Relaxed structures from a DFT study of Ta at the coincidence interface of Mo(110) with Ta-terminated WC-type TaN(0001)

They can include metastable forms and reference structures, such as a clean host or a free molecule. Learned potentials proposed many of the starting structures, and made any amorphous part.

A periodic cell (Mo89N42Ta57), relaxed in r2SCAN with the first 43 atoms held:
188
Lattice="0 7.7175 0 -13.6428 0 0 -0.8689 -1.413 24.5561" pbc="T T T"
Mo -1.758 2.197 0.004
N -2.921 0.584 20.647
N -0.978 2.755 20.648
N -3.889 3.339 20.65
N -1.952 5.534 20.647
N -7.773 -1.166 20.66
N -10.701 -0.664 20.681
N -13.643 -0.034 20.654
N -5.828 1.098 20.654
N -8.746 1.564 20.668
N -11.68 2.104 20.679
N -6.8 3.826 20.656
N -9.723 4.302 20.677
N -12.662 4.89 20.669
N -4.857 6.083 20.653
Ta -3.247 -0.994 22.13
Ta -6.16 -0.54 22.134
Ta -9.056 -0.163 22.14
Ta -11.999 0.39 22.127
Ta -1.297 1.133 22.113
Ta -4.219 1.757 22.135
Ta -7.124 2.152 22.134
Ta -10.029 2.562 22.143
Ta -12.984 3.204 22.12
Ta -2.275 3.939 22.121
Ta -5.192 4.478 22.135
Ta -8.088 4.849 22.136
Ta -11.01 5.319 22.138
Ta -13.963 6.031 22.116
Mo -5.319 0.777 24.472
Mo -13.533 0.854 24.507
Mo -8.064 0.914 24.455
Mo -10.793 0.975 24.521
Mo -3.522 3.332 24.538
Mo -14.448 3.413 24.513
Mo -6.231 3.389 24.458
Mo -11.696 3.512 24.545
Mo -8.98 3.528 24.464
Mo -4.416 5.9 24.501
Mo -12.614 6.034 24.532
Mo -7.147 6.01 24.453
Mo -1.721 5.962 24.546
Mo -9.89 6.125 24.488
Mo -8.101 1.011 2.145
Mo -5.384 0.981 2.136
Mo -6.29 3.565 2.13
Mo -7.195 6.148 2.134
Mo -4.48 6.119 2.148
Mo -13.561 0.984 2.215
Mo -10.833 1.014 2.181
Mo -2.658 0.964 2.177
Mo -3.571 3.54 2.166
Mo -0.826 3.545 2.2
Mo -11.746 3.58 2.2
Mo -9.006 3.587 2.155
Mo -12.656 6.142 2.213
Mo -1.74 6.111 2.187
Mo -9.918 6.16 2.169
Mo -12.648 2.278 4.406
Mo -9.916 2.285 4.401
Mo -7.2 2.282 4.381
Mo -4.483 2.27 4.38
Mo -1.751 2.274 4.403
Mo -5.39 4.848 4.38
Mo -2.663 4.841 4.392
Mo -13.565 4.851 4.409
Mo -10.821 4.855 4.401
Mo -8.104 4.857 4.386
Mo -11.732 7.424 4.405
Mo -9.008 7.432 4.392
Mo -6.297 7.424 4.38
Mo -3.571 7.412 4.387
Mo -0.838 7.422 4.407
Mo -13.557 0.991 6.617
Mo -10.822 0.997 6.635
Mo -8.104 0.993 6.642
Mo -5.388 0.983 6.63
Mo -2.667 0.992 6.614
Mo -11.734 3.568 6.634
Mo -9.01 3.568 6.643
Mo -6.295 3.559 6.636
Mo -3.573 3.559 6.618
Mo -0.836 3.565 6.618
Mo -12.64 6.135 6.622
Mo -9.917 6.144 6.642
Mo -7.198 6.133 6.64
Mo -4.482 6.128 6.623
Mo -1.749 6.137 6.622
Mo -3.568 -0.323 8.838
Mo -0.839 -0.304 8.797
Mo -12.647 2.311 8.823
Mo -4.48 2.253 8.847
Mo -1.739 2.264 8.816
Mo -2.655 4.826 8.826
Mo -13.569 4.862 8.819
Mo -11.737 -0.27 8.857
Mo -9.001 -0.287 8.885
Mo -6.293 -0.31 8.877
Mo -9.907 2.3 8.875
Mo -7.196 2.269 8.889
Mo -5.387 4.826 8.862
Mo -10.815 4.87 8.865
Mo -8.1 4.855 8.894
Mo -2.69 0.936 11.035
Mo -3.575 3.475 11.032
Mo -12.628 6.154 11.04
Mo -5.366 0.884 11.095
Ta -13.551 0.999 11.077
Mo -8.098 1.003 11.132
Mo -10.806 1.091 11.081
Mo -6.27 3.484 11.119
Mo -9.006 3.623 11.129
Mo -0.85 3.586 11.083
Mo -11.732 3.659 11.05
Mo -4.473 6.024 11.058
Mo -7.178 6.1 11.129
Mo -1.754 6.118 11.062
Mo -9.92 6.228 11.113
Ta -6.169 -0.503 13.46
Ta -9.056 -0.134 13.458
Ta -11.989 0.36 13.466
Ta -1.329 1.095 13.494
Ta -4.234 1.772 13.462
Ta -7.133 2.192 13.461
Ta -10.028 2.585 13.451
Ta -12.979 3.172 13.464
Ta -2.278 3.916 13.478
Ta -5.198 4.507 13.459
Ta -8.093 4.886 13.46
Ta -11.003 5.319 13.452
Ta -13.966 6.006 13.471
Ta -3.258 6.71 13.468
N -10.696 -0.661 14.917
N -13.641 -0.054 14.936
N -2.931 0.58 14.949
N -5.833 1.111 14.943
N -8.748 1.578 14.931
N -11.68 2.097 14.909
N -0.977 2.743 14.939
N -3.897 3.343 14.946
N -6.802 3.842 14.941
N -9.721 4.312 14.923
N -12.66 4.872 14.911
N -1.955 5.525 14.944
N -4.864 6.091 14.945
N -7.773 6.567 14.94
Ta -10.06 2.681 16.349
Ta -12.984 3.249 16.349
Ta -11.034 5.434 16.348
Ta -6.164 -0.566 16.357
Ta -9.085 -0.065 16.353
Ta -12.009 0.479 16.351
Ta -1.292 1.08 16.358
Ta -4.219 1.657 16.358
Ta -7.137 2.174 16.356
Ta -2.269 3.852 16.357
Ta -5.191 4.408 16.357
Ta -8.111 4.912 16.355
Ta -13.959 6.023 16.353
Ta -3.244 6.616 16.358
N -10.708 -0.623 17.797
N -13.633 -0.04 17.795
N -2.916 0.549 17.797
N -5.837 1.085 17.799
N -8.759 1.593 17.799
N -11.683 2.139 17.795
N -0.965 2.733 17.795
N -3.89 3.307 17.798
N -6.81 3.827 17.799
N -9.734 4.34 17.797
N -12.658 4.906 17.794
N -1.94 5.502 17.796
N -4.863 6.058 17.799
N -7.784 6.567 17.799
Ta -3.242 -1.1 19.238
Ta -6.162 -0.572 19.241
Ta -9.085 -0.071 19.244
Ta -12.008 0.483 19.241
Ta -1.292 1.085 19.235
Ta -4.216 1.655 19.239
Ta -7.136 2.167 19.241
Ta -10.06 2.678 19.245
Ta -12.983 3.255 19.239
Ta -2.267 3.855 19.236
Ta -5.189 4.403 19.24
Ta -8.11 4.905 19.243
Ta -11.034 5.435 19.244
Ta -13.959 6.029 19.237

A slab (Mo89N42Ta57), relaxed in r2SCAN with the first 43 atoms held:
188
Lattice="0 7.7175 0 -13.6428 0 0 0 0 35.09" pbc="T T F"
N -2.921 0.584 13.675
N -5.828 1.098 13.682
N -8.746 1.564 13.696
N -11.68 2.104 13.707
N -0.978 2.755 13.675
N -3.889 3.339 13.678
N -6.8 3.826 13.684
N -9.723 4.302 13.704
N -12.662 4.89 13.697
N -1.952 5.534 13.675
N -4.857 6.083 13.681
N -7.773 6.551 13.688
N -10.701 7.053 13.709
N 0 7.683 13.682
Ta -1.297 1.133 15.141
Ta -12.984 3.204 15.148
Ta -2.275 3.939 15.149
Ta -0.32 6.031 15.143
Ta -11.999 0.39 15.154
Ta -4.219 1.757 15.163
Ta -7.124 2.152 15.162
Ta -10.029 2.562 15.171
Ta -5.192 4.478 15.163
Ta -8.088 4.849 15.164
Ta -11.01 5.319 15.166
Ta -3.247 6.723 15.158
Ta -6.16 7.177 15.162
Ta -9.056 7.554 15.168
Mo -5.319 0.777 17.499
Mo -13.533 0.854 17.535
Mo -8.064 0.914 17.482
Mo -10.793 0.975 17.549
Mo -6.231 3.389 17.485
Mo -0.805 3.413 17.541
Mo -8.98 3.528 17.492
Mo -4.416 5.9 17.528
Mo -7.147 6.01 17.481
Mo -9.89 6.125 17.516
Mo -2.626 0.784 17.587
Mo -3.522 3.332 17.566
Mo -11.696 3.512 17.573
Mo -12.614 6.034 17.56
Mo -1.721 5.962 17.573
Ta -12.003 0.514 6.506
Ta -1.284 1.071 6.501
Ta -4.21 1.624 6.5
Ta -7.134 2.171 6.505
Ta -10.056 2.718 6.508
Ta -12.978 3.272 6.505
Ta -2.259 3.829 6.5
Ta -5.185 4.379 6.502
Ta -8.108 4.925 6.506
Ta -11.029 5.474 6.507
Ta -0.309 6.03 6.503
Ta -3.235 6.586 6.5
Ta -6.16 7.134 6.503
Ta -9.082 7.68 6.507
N -2.911 0.524 7.968
N -5.835 1.071 7.971
N -8.758 1.614 7.976
N -11.68 2.165 7.975
N -0.961 2.725 7.97
N -3.886 3.28 7.968
N -6.809 3.824 7.972
N -9.732 4.369 7.977
N -12.655 4.924 7.974
N -1.936 5.484 7.968
N -4.86 6.035 7.969
N -7.784 6.577 7.974
N -10.706 7.125 7.976
N -13.629 7.683 7.971
Ta -12.007 0.506 9.383
Ta -1.288 1.07 9.376
Ta -4.213 1.625 9.376
Ta -7.136 2.166 9.381
Ta -10.059 2.708 9.386
Ta -12.982 3.266 9.381
Ta -2.263 3.829 9.376
Ta -5.187 4.379 9.378
Ta -8.11 4.918 9.383
Ta -11.033 5.465 9.385
Ta -0.314 6.027 9.379
Ta -3.238 6.587 9.376
Ta -6.162 7.132 9.379
Ta -9.085 7.671 9.385
N -2.913 0.534 10.819
N -5.835 1.074 10.823
N -8.758 1.602 10.832
N -11.682 2.153 10.831
N -0.964 2.729 10.821
N -3.887 3.29 10.819
N -6.809 3.822 10.825
N -9.733 4.354 10.833
N -12.657 4.916 10.827
N -1.939 5.491 10.819
N -4.861 6.042 10.821
N -7.783 6.57 10.829
N -10.707 7.111 10.833
N -13.632 7.681 10.823
Ta -12.009 0.488 12.272
Ta -1.292 1.083 12.262
Ta -4.215 1.648 12.265
Ta -7.134 2.166 12.27
Ta -10.059 2.683 12.277
Ta -12.984 3.258 12.269
Ta -2.267 3.85 12.262
Ta -5.187 4.398 12.267
Ta -8.109 4.907 12.272
Ta -11.034 5.44 12.276
Ta -0.317 6.03 12.265
Ta -3.241 6.611 12.264
Ta -6.16 7.142 12.268
Ta -9.084 7.651 12.275
Mo -4.435 2.127 19.745
Mo -9.878 2.175 19.734
Mo -7.156 2.154 19.708
Mo -10.79 4.75 19.746
Mo -8.064 4.738 19.709
Mo -5.343 4.706 19.73
Mo -8.969 7.317 19.721
Mo -6.25 7.287 19.714
Mo -1.696 2.131 19.785
Mo -12.62 2.168 19.778
Mo -13.529 4.727 19.797
Mo -2.608 4.698 19.768
Mo -11.708 7.319 19.762
Mo -3.523 7.269 19.759
Mo -0.789 7.288 19.797
Mo -13.523 0.866 21.992
Mo -10.789 0.875 21.972
Mo -8.069 0.87 21.952
Mo -5.346 0.857 21.963
Mo -2.619 0.86 21.991
Mo -11.698 3.443 21.982
Mo -8.974 3.446 21.958
Mo -6.256 3.433 21.954
Mo -3.528 3.429 21.984
Mo -0.793 3.439 21.991
Mo -12.606 6.013 21.986
Mo -9.883 6.02 21.964
Mo -7.16 6.011 21.955
Mo -4.436 6 21.973
Mo -1.708 6.009 21.994
Mo -12.613 2.152 24.211
Mo -9.884 2.154 24.2
Mo -7.155 2.157 24.2
Mo -4.435 2.157 24.204
Mo -1.704 2.15 24.219
Mo -13.526 4.723 24.216
Mo -10.791 4.726 24.205
Mo -8.065 4.728 24.195
Mo -5.341 4.73 24.205
Mo -2.611 4.724 24.213
Mo -11.703 7.298 24.209
Mo -8.973 7.3 24.196
Mo -6.252 7.302 24.197
Mo -3.524 7.299 24.207
Mo -0.79 7.296 24.213
Mo -13.521 0.869 26.45
Mo -10.79 0.867 26.442
Mo -8.068 0.868 26.432
Mo -2.612 0.872 26.442
Mo -11.701 3.442 26.446
Mo -8.974 3.438 26.438
Mo -6.256 3.434 26.434
Mo -3.525 3.44 26.446
Mo -0.787 3.444 26.445
Mo -12.61 6.012 26.443
Mo -9.883 6.012 26.439
Mo -7.161 6.01 26.437
Mo -4.437 6.007 26.438
Mo -5.337 0.861 26.454
Mo -1.709 6.018 26.462
Mo -9.883 2.146 28.566
Mo -12.612 2.161 28.571
Mo -7.165 2.158 28.573
Mo -4.45 2.184 28.58
Mo -1.707 2.151 28.576
Mo -13.517 4.72 28.578
Mo -10.791 4.725 28.566
Mo -8.066 4.714 28.568
Mo -5.335 4.738 28.572
Mo -2.592 4.705 28.582
Mo -11.701 7.297 28.568
Mo -8.976 7.293 28.566
Mo -6.283 7.303 28.576
Mo -0.758 7.299 28.579
Ta -3.522 7.303 28.675

A slab (Mo89N42Ta57), relaxed in r2SCAN with the first 43 atoms held:
188
Lattice="0 7.7175 0 -13.6428 0 0 0 0 35.09" pbc="T T F"
N -2.921 0.584 13.675
N -5.828 1.098 13.682
N -8.746 1.564 13.696
N -11.68 2.104 13.707
N -0.978 2.755 13.675
N -3.889 3.339 13.678
N -6.8 3.826 13.684
N -9.723 4.302 13.704
N -12.662 4.89 13.697
N -1.952 5.534 13.675
N -4.857 6.083 13.681
N -7.773 6.551 13.688
N -10.701 7.053 13.709
N 0 7.683 13.682
Ta -1.297 1.133 15.141
Ta -12.984 3.204 15.148
Ta -2.275 3.939 15.149
Ta -0.32 6.031 15.143
Ta -11.999 0.39 15.154
Ta -4.219 1.757 15.163
Ta -7.124 2.152 15.162
Ta -10.029 2.562 15.171
Ta -5.192 4.478 15.163
Ta -8.088 4.849 15.164
Ta -11.01 5.319 15.166
Ta -3.247 6.723 15.158
Ta -6.16 7.177 15.162
Ta -9.056 7.554 15.168
Mo -5.319 0.777 17.499
Mo -13.533 0.854 17.535
Mo -8.064 0.914 17.482
Mo -10.793 0.975 17.549
Mo -6.231 3.389 17.485
Mo -0.805 3.413 17.541
Mo -8.98 3.528 17.492
Mo -4.416 5.9 17.528
Mo -7.147 6.01 17.481
Mo -9.89 6.125 17.516
Mo -2.626 0.784 17.587
Mo -3.522 3.332 17.566
Mo -11.696 3.512 17.573
Mo -12.614 6.034 17.56
Mo -1.721 5.962 17.573
Ta -12.003 0.514 6.506
Ta -1.284 1.071 6.501
Ta -4.21 1.624 6.5
Ta -7.134 2.171 6.505
Ta -10.056 2.718 6.508
Ta -12.978 3.272 6.504
Ta -2.259 3.829 6.5
Ta -5.185 4.379 6.502
Ta -8.108 4.925 6.506
Ta -11.029 5.474 6.507
Ta -0.309 6.03 6.503
Ta -3.235 6.586 6.5
Ta -6.16 7.134 6.503
Ta -9.082 7.68 6.507
N -2.911 0.524 7.968
N -5.835 1.071 7.971
N -8.758 1.614 7.976
N -11.68 2.165 7.975
N -0.961 2.725 7.97
N -3.886 3.28 7.968
N -6.809 3.824 7.972
N -9.732 4.368 7.977
N -12.655 4.924 7.974
N -1.936 5.484 7.968
N -4.86 6.035 7.969
N -7.784 6.577 7.974
N -10.706 7.125 7.976
N -13.629 7.683 7.971
Ta -12.007 0.506 9.383
Ta -1.288 1.07 9.376
Ta -4.213 1.625 9.376
Ta -7.136 2.166 9.381
Ta -10.059 2.708 9.386
Ta -12.982 3.266 9.381
Ta -2.263 3.829 9.376
Ta -5.187 4.379 9.378
Ta -8.11 4.918 9.383
Ta -11.033 5.465 9.385
Ta -0.314 6.027 9.378
Ta -3.238 6.587 9.376
Ta -6.162 7.132 9.379
Ta -9.085 7.671 9.385
N -2.913 0.534 10.819
N -5.835 1.074 10.823
N -8.758 1.602 10.832
N -11.682 2.153 10.831
N -0.964 2.729 10.821
N -3.887 3.29 10.819
N -6.809 3.822 10.825
N -9.733 4.354 10.833
N -12.657 4.916 10.827
N -1.939 5.491 10.819
N -4.861 6.042 10.821
N -7.783 6.57 10.829
N -10.707 7.111 10.833
N -13.632 7.681 10.823
Ta -12.009 0.488 12.272
Ta -1.292 1.083 12.262
Ta -4.215 1.648 12.265
Ta -7.134 2.166 12.27
Ta -10.059 2.683 12.277
Ta -12.984 3.258 12.269
Ta -2.267 3.85 12.262
Ta -5.187 4.398 12.267
Ta -8.109 4.907 12.272
Ta -11.034 5.441 12.276
Ta -0.317 6.03 12.265
Ta -3.241 6.611 12.264
Ta -6.16 7.142 12.268
Ta -9.084 7.651 12.275
Mo -4.436 2.127 19.746
Mo -9.878 2.174 19.735
Mo -7.156 2.154 19.707
Mo -10.791 4.749 19.747
Mo -8.063 4.737 19.711
Mo -5.343 4.706 19.729
Mo -8.97 7.317 19.721
Mo -6.251 7.287 19.715
Mo -1.696 2.131 19.784
Mo -12.622 2.166 19.779
Mo -13.528 4.727 19.797
Mo -2.608 4.697 19.769
Mo -11.708 7.319 19.761
Mo -3.523 7.268 19.759
Mo -0.79 7.287 19.797
Mo -13.524 0.866 21.99
Mo -10.793 0.875 21.974
Mo -8.069 0.869 21.957
Mo -5.346 0.856 21.963
Mo -2.621 0.86 21.989
Mo -11.698 3.442 21.985
Mo -8.973 3.444 21.958
Mo -6.254 3.432 21.955
Mo -3.528 3.427 21.981
Mo -0.796 3.437 21.994
Mo -12.61 6.012 21.987
Mo -9.883 6.02 21.964
Mo -7.16 6.009 21.952
Mo -4.438 5.999 21.971
Mo -1.709 6.008 21.993
Mo -12.618 2.15 24.213
Mo -1.703 2.15 24.218
Mo -9.884 2.152 24.203
Mo -7.155 2.155 24.198
Mo -4.434 2.156 24.207
Mo -13.526 4.72 24.215
Mo -10.8 4.715 24.195
Mo -8.06 4.723 24.196
Mo -5.341 4.725 24.2
Mo -2.615 4.725 24.216
Mo -11.709 7.3 24.21
Mo -8.968 7.307 24.186
Mo -6.249 7.302 24.2
Mo -3.524 7.297 24.212
Mo -0.795 7.298 24.214
Mo -8.066 0.875 26.449
Mo -5.343 0.87 26.446
Mo -8.967 3.422 26.447
Mo -6.247 3.44 26.446
Ta -9.884 6.01 26.438
Mo -7.139 6.012 26.443
Mo -4.439 6.011 26.45
Mo -13.53 0.862 26.457
Mo -10.8 0.881 26.451
Mo -2.617 0.863 26.452
Mo -11.704 3.428 26.458
Mo -3.526 3.441 26.451
Mo -0.794 3.433 26.456
Mo -12.634 6.009 26.455
Mo -1.701 6.01 26.456
Mo -12.624 2.143 28.587
Mo -9.884 2.148 28.588
Mo -1.701 2.15 28.578
Mo -7.15 2.158 28.583
Mo -4.434 2.163 28.576
Mo -13.526 4.716 28.583
Mo -10.805 4.699 28.606
Mo -8.065 4.724 28.576
Mo -5.339 4.73 28.584
Mo -2.613 4.732 28.576
Mo -11.707 7.291 28.579
Mo -8.963 7.315 28.604
Mo -6.25 7.306 28.579
Mo -3.523 7.299 28.576
Mo -0.797 7.298 28.587

A slab (Mo90N42Ta57), relaxed in r2SCAN with the first 43 atoms held:
189
Lattice="0 7.7175 0 -13.6428 0 0 0 0 35.09" pbc="T T F"
N -2.921 0.584 13.675
N -5.828 1.098 13.682
N -8.746 1.564 13.696
N -11.68 2.104 13.707
N -0.978 2.755 13.675
N -3.889 3.339 13.678
N -6.8 3.826 13.684
N -9.723 4.302 13.704
N -12.662 4.89 13.697
N -1.952 5.534 13.675
N -4.857 6.083 13.681
N -7.773 6.551 13.688
N -10.701 7.053 13.709
N 0 7.683 13.682
Ta -1.297 1.133 15.141
Ta -12.984 3.204 15.148
Ta -2.275 3.939 15.149
Ta -0.32 6.031 15.143
Ta -11.999 0.39 15.154
Ta -4.219 1.757 15.163
Ta -7.124 2.152 15.162
Ta -10.029 2.562 15.171
Ta -5.192 4.478 15.163
Ta -8.088 4.849 15.164
Ta -11.01 5.319 15.166
Ta -3.247 6.723 15.158
Ta -6.16 7.177 15.162
Ta -9.056 7.554 15.168
Mo -5.319 0.777 17.499
Mo -13.533 0.854 17.535
Mo -8.064 0.914 17.482
Mo -10.793 0.975 17.549
Mo -6.231 3.389 17.485
Mo -0.805 3.413 17.541
Mo -8.98 3.528 17.492
Mo -4.416 5.9 17.528
Mo -7.147 6.01 17.481
Mo -9.89 6.125 17.516
Mo -2.626 0.784 17.587
Mo -3.522 3.332 17.566
Mo -11.696 3.512 17.573
Mo -12.614 6.034 17.56
Mo -1.721 5.962 17.573
Ta -4.573 7.631 4.518
Ta -12.004 0.523 6.504
Ta -1.267 1.073 6.47
Ta -4.208 1.653 6.519
Ta -7.135 2.18 6.476
Ta -10.045 2.726 6.505
Ta -12.973 3.266 6.506
Ta -2.26 3.825 6.496
Ta -5.183 4.372 6.462
Ta -8.121 4.918 6.505
Ta -11.033 5.477 6.508
Ta -0.311 6.024 6.498
Ta -3.207 6.555 6.528
Ta -6.209 7.117 6.533
Ta -9.086 7.679 6.505
N -2.907 0.523 7.958
N -5.836 1.075 7.961
N -8.764 1.615 7.968
N -11.681 2.165 7.973
N -0.956 2.72 7.962
N -3.877 3.315 7.98
N -6.814 3.822 7.959
N -9.735 4.366 7.977
N -12.65 4.924 7.972
N -1.897 5.457 7.988
N -4.862 6.034 7.957
N -7.832 6.564 7.996
N -10.71 7.126 7.974
N -13.624 7.683 7.963
Ta -12.008 0.506 9.383
Ta -1.289 1.067 9.37
Ta -4.212 1.63 9.38
Ta -7.134 2.165 9.375
Ta -10.059 2.707 9.386
Ta -12.979 3.263 9.382
Ta -2.258 3.827 9.379
Ta -5.188 4.386 9.371
Ta -8.115 4.914 9.386
Ta -11.035 5.464 9.386
Ta -0.307 6.026 9.38
Ta -3.233 6.588 9.38
Ta -6.166 7.132 9.384
Ta -9.09 7.672 9.387
N -2.913 0.534 10.818
N -5.835 1.075 10.822
N -8.757 1.603 10.832
N -11.682 2.153 10.832
N -0.963 2.726 10.82
N -3.888 3.293 10.819
N -6.808 3.821 10.824
N -9.733 4.353 10.834
N -12.656 4.915 10.829
N -1.936 5.491 10.82
N -4.861 6.043 10.819
N -7.786 6.57 10.83
N -10.708 7.111 10.834
N -13.632 7.682 10.824
Ta -12.009 0.488 12.273
Ta -1.292 1.083 12.26
Ta -4.215 1.649 12.264
Ta -7.134 2.166 12.268
Ta -10.059 2.683 12.278
Ta -12.984 3.258 12.269
Ta -2.267 3.85 12.262
Ta -5.188 4.398 12.264
Ta -8.108 4.906 12.273
Ta -11.034 5.44 12.277
Ta -0.317 6.03 12.266
Ta -3.241 6.611 12.263
Ta -6.161 7.142 12.267
Ta -9.084 7.651 12.276
Mo -4.435 2.128 19.746
Mo -9.878 2.176 19.734
Mo -7.157 2.155 19.708
Mo -10.791 4.749 19.747
Mo -8.063 4.738 19.711
Mo -5.344 4.707 19.73
Mo -8.97 7.318 19.721
Mo -6.25 7.288 19.715
Mo -1.695 2.132 19.784
Mo -12.62 2.167 19.781
Mo -13.528 4.728 19.797
Mo -2.607 4.698 19.769
Mo -11.707 7.32 19.761
Mo -3.523 7.27 19.759
Mo -0.789 7.288 19.798
Mo -13.521 0.867 21.991
Mo -10.789 0.875 21.975
Mo -8.068 0.871 21.955
Mo -5.346 0.858 21.962
Mo -2.619 0.861 21.989
Mo -11.696 3.444 21.983
Mo -8.975 3.447 21.959
Mo -6.254 3.435 21.956
Mo -3.528 3.429 21.981
Mo -0.794 3.439 21.993
Mo -12.606 6.013 21.989
Mo -9.882 6.022 21.966
Mo -7.162 6.012 21.953
Mo -4.437 6.001 21.971
Mo -1.708 6.01 21.993
Mo -12.612 2.154 24.213
Mo -9.882 2.155 24.203
Mo -7.157 2.156 24.198
Mo -4.433 2.156 24.204
Mo -1.701 2.154 24.215
Mo -13.522 4.727 24.214
Mo -10.792 4.727 24.208
Mo -8.065 4.729 24.198
Mo -5.343 4.729 24.2
Mo -2.612 4.727 24.213
Mo -11.702 7.3 24.212
Mo -8.973 7.3 24.199
Mo -6.251 7.301 24.199
Mo -3.523 7.3 24.209
Mo -0.79 7.299 24.215
Mo -10.79 0.868 26.447
Mo -8.066 0.869 26.441
Mo -5.342 0.868 26.443
Mo -2.615 0.869 26.449
Mo -11.7 3.441 26.45
Mo -8.973 3.441 26.442
Mo -6.25 3.44 26.441
Mo -3.525 3.441 26.447
Mo -9.881 6.013 26.445
Mo -7.158 6.014 26.44
Mo -4.434 6.013 26.445
Mo -13.523 0.868 26.453
Mo -0.792 3.441 26.452
Mo -12.611 6.013 26.452
Mo -1.703 6.014 26.451
Mo -12.613 2.153 28.574
Mo -9.882 2.151 28.572
Mo -7.157 2.155 28.57
Mo -4.43 2.161 28.573
Mo -1.701 2.159 28.575
Mo -13.524 4.728 28.575
Mo -10.791 4.724 28.573
Mo -8.065 4.726 28.57
Mo -5.339 4.732 28.571
Mo -2.611 4.733 28.574
Mo -11.702 7.297 28.573
Mo -8.973 7.297 28.571
Mo -6.248 7.303 28.57
Mo -3.521 7.306 28.574
Mo -0.791 7.302 28.575
